Relaxed structures: WRu8

In WRu8, every Ru atom was replaced by Co, Ni or Pd. Each began in the structure of WRu8, and the atoms and the lattice relaxed within its symmetry.

WCo8 (I4/mmm), spin-polarized, relaxed in r2SCAN:
{"group": "I4/mmm", "cell": {"a": 7.55, "c": 3.567}, "sites": [["Co", "8h", 0.1708, 0.1708, 0.5], ["Co", "8i", 0, 0.3385, 0], ["W", "2a", 0, 0, 0]]}

WCo8 (I4/mmm), spin-polarized, relaxed in HSE06:
{"group": "I4/mmm", "cell": {"a": 7.685, "c": 3.732}, "sites": [["Co", "8h", 0.1691, 0.1691, 0.5], ["Co", "8i", 0, 0.3393, 0], ["W", "2a", 0, 0, 0]]}

WNi8 (I4/mmm), relaxed in PBEsol:
{"group": "I4/mmm", "cell": {"a": 7.444, "c": 3.526}, "sites": [["Ni", "8h", 0.1672, 0.1672, 0.5], ["Ni", "8i", 0, 0.3343, 0], ["W", "2a", 0, 0, 0]]}

WNi8 (I4/mmm), relaxed in HSE06:
{"group": "I4/mmm", "cell": {"a": 7.443, "c": 3.547}, "sites": [["Ni", "8h", 0.1661, 0.1661, 0.5], ["Ni", "8i", 0, 0.3327, 0], ["W", "2a", 0, 0, 0]]}

WPd8 (I4/mmm), relaxed in PBEsol:
{"group": "I4/mmm", "cell": {"a": 8.209, "c": 3.885}, "sites": [["Pd", "8h", 0.1621, 0.1621, 0.5], ["Pd", "8i", 0, 0.3284, 0], ["W", "2a", 0, 0, 0]]}

WPd8 (I4/mmm), relaxed in HSE06:
{"group": "I4/mmm", "cell": {"a": 8.234, "c": 3.931}, "sites": [["Pd", "8h", 0.1613, 0.1613, 0.5], ["Pd", "8i", 0, 0.3259, 0], ["W", "2a", 0, 0, 0]]}

WPd8 (I4/mmm), held on the lattice of WRu8, relaxed in r2SCAN:
{"group": "I4/mmm", "cell": {"a": 8.089, "c": 3.801}, "sites": [["Pd", "8h", 0.1628, 0.1628, 0.5], ["Pd", "8i", 0, 0.3294, 0], ["W", "2a", 0, 0, 0]]}

WPd8 (I4/mmm), held on the lattice of WRu8, relaxed in PBEsol:
{"group": "I4/mmm", "cell": {"a": 8.053, "c": 3.786}, "sites": [["Pd", "8h", 0.163, 0.163, 0.5], ["Pd", "8i", 0, 0.3298, 0], ["W", "2a", 0, 0, 0]]}

WPd8 (I4/mmm), held on the lattice of WRu8, relaxed in HSE06:
{"group": "I4/mmm", "cell": {"a": 8.037, "c": 3.777}, "sites": [["Pd", "8h", 0.1626, 0.1626, 0.5], ["Pd", "8i", 0, 0.329, 0], ["W", "2a", 0, 0, 0]]}
